Relaxed crystal structures

Sc3SiS2 (Immm), relaxed in PBEsol:
{"group": "Immm", "cell": {"a": 3.691, "b": 5.236, "c": 11.154}, "sites": [["Sc", "2a", 0, 0, 0], ["Sc", "4i", 0, 0, 0.3323], ["Si", "2d", 0.5, 0, 0.5], ["S", "4j", 0.5, 0, 0.1665]]}
